Relaxed surfaces of Zr6NiAl2 (P-62m)

Miller indices refer to the conventional cell with roughly a = 8.0 Å, c = 3.4 Å. A slab's termination, or an adsorbate's site, needn't be the most stable one. Unless it was free, the lattice is the bulk crystal's, which may come from another functional.

A (11-21) slab (8 Al, 4 Ni and 24 Zr atoms), relaxed in RPBE with the first 18 atoms held:
36
Lattice="8.6754 0 0 -2.3569 8.3491 0 0 0 24.0376" pbc="T T F"
Al 6.979 5.4 10.082
Al 3.301 8.183 10.082
Zr 5.597 2.789 10.336
Zr 1.163 6.144 10.336
Zr 2.918 0.934 10.74
Zr 0.106 3.062 10.74
Zr 6.161 8.141 10.866
Zr 4.239 5.601 11.348
Ni 2.641 3.49 11.373
Al 6.979 1.579 12.664
Al -0.376 7.145 12.664
Zr 6.917 4.534 12.918
Zr 2.484 7.889 12.918
Zr 4.239 2.679 13.322
Zr 1.427 4.807 13.322
Zr 1.163 1.537 13.449
Zr 5.559 7.346 13.93
Ni 3.962 5.235 13.955
Al 5.82 3.779 7.596
Al 2.056 6.628 7.596
Zr 4.282 1.163 7.966
Zr -0.044 4.437 7.966
Zr 7.515 1.332 8.261
Zr -0.759 7.594 8.261
Zr 4.892 6.464 8.379
Ni 1.362 1.8 8.786
Zr 2.993 3.954 8.851
Al 3.245 0.46 15.244
Al -0.439 3.248 15.244
Zr 6.117 1.162 15.35
Zr -0.544 6.202 15.35
Zr 2.446 3.232 15.758
Zr 5.547 4.381 15.777
Zr 2.709 6.529 15.777
Zr 0.533 0.705 16.368
Ni 5.291 6.991 16.357

A (11-21) slab (8 Al, 4 Ni and 24 Zr atoms), relaxed in RPBE with the first 18 atoms held:
36
Lattice="8.6754 0 0 -2.3569 8.3491 0 0 0 24.0376" pbc="T T F"
Al 5.82 3.779 6.346
Al 2.056 6.628 6.346
Zr 4.282 1.163 6.716
Zr -0.044 4.437 6.716
Zr 7.515 1.332 7.011
Zr -0.759 7.594 7.011
Zr 4.892 6.464 7.129
Ni 1.362 1.8 7.536
Zr 2.993 3.954 7.601
Al 6.979 5.4 8.832
Al 3.301 8.183 8.832
Zr 5.597 2.789 9.086
Zr 1.163 6.144 9.086
Zr 2.918 0.934 9.49
Zr 0.106 3.062 9.49
Zr 6.161 8.141 9.616
Ni 2.641 3.49 10.123
Zr 4.239 5.601 10.098
Al 7.005 1.609 11.409
Al -0.354 7.179 11.409
Zr 6.966 4.589 11.781
Zr 2.524 7.951 11.781
Zr 4.259 2.741 12.153
Zr 1.48 4.843 12.153
Zr 1.217 1.609 12.356
Ni 4.009 5.297 12.757
Zr 5.606 7.407 12.753
Al 3.306 0.537 14.114
Zr 6.177 1.231 14.131
Al -0.382 3.328 14.114
Zr -0.493 6.279 14.131
Zr 2.493 3.294 14.61
Zr 5.585 4.438 14.588
Zr 2.754 6.581 14.588
Zr 0.563 0.744 15.209
Ni 5.326 7.037 15.175

A (11-21) slab (8 Al, 4 Ni and 24 Zr atoms), relaxed in RPBE with the first 18 atoms held:
36
Lattice="8.6754 0 0 -2.3569 8.3491 0 0 0 24.0376" pbc="T T F"
Zr 0.533 0.705 6.419
Ni 5.291 6.991 6.43
Zr 2.446 3.232 7.03
Zr 5.547 4.381 7.011
Zr 2.709 6.529 7.011
Zr 6.117 1.162 7.437
Zr -0.544 6.202 7.437
Al 3.245 0.46 7.544
Al -0.439 3.248 7.544
Ni 3.962 5.235 8.832
Zr 5.559 7.346 8.857
Zr 1.163 1.537 9.339
Zr 4.239 2.679 9.465
Zr 1.427 4.807 9.465
Zr 6.917 4.534 9.87
Zr 2.484 7.889 9.87
Al 6.979 1.579 10.123
Al -0.376 7.145 10.123
Ni 2.601 3.436 11.432
Zr 4.186 5.531 11.502
Zr 6.075 8.027 12.073
Zr 2.854 0.888 12.155
Zr 0.08 2.988 12.155
Zr 5.545 2.632 12.518
Zr 1.027 6.051 12.518
Al 6.903 5.297 12.754
Al 3.223 8.083 12.754
Zr 2.928 3.869 13.958
Ni 1.305 1.724 14.116
Zr 4.83 6.382 14.467
Zr 7.457 1.249 14.612
Zr -0.824 7.515 14.612
Zr 4.24 1.093 14.893
Zr -0.1 4.377 14.893
Al 5.767 3.705 15.225
Al 1.999 6.557 15.225

A (11-21) slab with H added as an adsorbate (8 Al, 1 H, 4 Ni and 24 Zr atoms), relaxed in RPBE with the first 18 atoms held:
37
Lattice="8.6754 0 0 -2.3569 8.3491 0 0 0 24.0376" pbc="T T F"
Zr 0.533 0.705 6.419
Ni 5.291 6.991 6.43
Zr 2.446 3.232 7.03
Zr 5.547 4.381 7.011
Zr 2.709 6.529 7.011
Zr 6.117 1.162 7.437
Zr -0.544 6.202 7.437
Al 3.245 0.46 7.544
Al -0.439 3.248 7.544
Ni 3.962 5.235 8.832
Zr 5.559 7.346 8.857
Zr 1.163 1.537 9.339
Zr 4.239 2.679 9.465
Zr 1.427 4.807 9.465
Zr 6.917 4.534 9.87
Zr 2.484 7.889 9.87
Al 6.979 1.579 10.123
Al -0.376 7.145 10.123
Ni 2.593 3.426 11.435
Zr 4.185 5.531 11.485
Zr 2.863 0.875 12.147
Zr 0.065 2.993 12.147
Zr 6.093 8.052 12.07
Zr 5.532 2.633 12.522
Zr 1.031 6.04 12.522
Al 6.9 5.317 12.753
Al 3.243 8.085 12.753
Zr 2.91 3.846 13.962
Ni 1.309 1.73 14.092
Zr 4.848 6.406 14.473
Zr 7.469 1.232 14.669
Zr -0.843 7.523 14.669
Zr 4.245 1.09 14.887
Zr -0.104 4.381 14.887
Al 5.767 3.701 15.211
Al 1.995 6.556 15.211
H 5.901 7.797 15.644

A (11-21) slab with H added as an adsorbate (8 Al, 1 H, 4 Ni and 24 Zr atoms), relaxed in RPBE with the first 18 atoms held:
37
Lattice="8.6754 0 0 -2.3569 8.3491 0 0 0 24.0376" pbc="T T F"
Al 5.82 3.779 6.346
Al 2.056 6.628 6.346
Zr 4.282 1.163 6.716
Zr -0.044 4.437 6.716
Zr 7.515 1.332 7.011
Zr -0.759 7.594 7.011
Zr 4.892 6.464 7.129
Ni 1.362 1.8 7.536
Zr 2.993 3.954 7.601
Al 6.979 5.4 8.832
Al 3.301 8.183 8.832
Zr 5.597 2.789 9.086
Zr 1.163 6.144 9.086
Zr 2.918 0.934 9.49
Zr 0.106 3.062 9.49
Zr 6.161 8.141 9.616
Ni 2.641 3.49 10.123
Zr 4.239 5.601 10.098
Al 7.006 1.612 11.413
Al -0.351 7.18 11.413
Zr 6.96 4.596 11.789
Zr 2.533 7.947 11.789
Zr 4.253 2.729 12.152
Zr 1.471 4.835 12.152
Zr 1.207 1.594 12.342
Ni 3.999 5.284 12.716
Zr 5.602 7.401 12.764
Al 3.32 0.527 14.122
Zr 6.176 1.247 14.138
Al -0.395 3.338 14.122
Zr -0.478 6.282 14.139
Zr 2.485 3.284 14.646
Zr 5.509 4.441 14.617
Zr 2.776 6.508 14.618
Zr 0.582 0.769 15.208
Ni 5.364 7.09 15.186
H 3.607 4.765 15.706

A (11-21) slab with H added as an adsorbate (8 Al, 1 H, 4 Ni and 24 Zr atoms), relaxed in RPBE with the first 18 atoms held:
37
Lattice="8.6754 0 0 -2.3569 8.3491 0 0 0 24.0376" pbc="T T F"
Al 5.82 3.779 6.346
Al 2.056 6.628 6.346
Zr 4.282 1.163 6.716
Zr -0.044 4.437 6.716
Zr 7.515 1.332 7.011
Zr -0.759 7.594 7.011
Zr 4.892 6.464 7.129
Ni 1.362 1.8 7.536
Zr 2.993 3.954 7.601
Al 6.979 5.4 8.832
Al 3.301 8.183 8.832
Zr 5.597 2.789 9.086
Zr 1.163 6.144 9.086
Zr 2.918 0.934 9.49
Zr 0.106 3.062 9.49
Zr 6.161 8.141 9.616
Ni 2.641 3.49 10.123
Zr 4.239 5.601 10.098
Al 7.009 1.62 11.415
Al -0.346 7.186 11.415
Zr 6.962 4.599 11.77
Zr 2.534 7.949 11.771
Zr 4.256 2.738 12.152
Zr 1.478 4.84 12.152
Zr 1.22 1.611 12.345
Ni 4.005 5.292 12.771
Zr 5.606 7.408 12.76
Al 3.289 0.517 14.06
Zr 6.16 1.224 14.133
Al -0.396 3.305 14.059
Zr -0.495 6.26 14.132
Zr 5.588 4.434 14.58
Zr 2.75 6.582 14.58
Zr 2.467 3.259 14.686
Zr 0.59 0.78 15.244
Ni 5.311 7.018 15.186
H 1.652 2.193 16.236
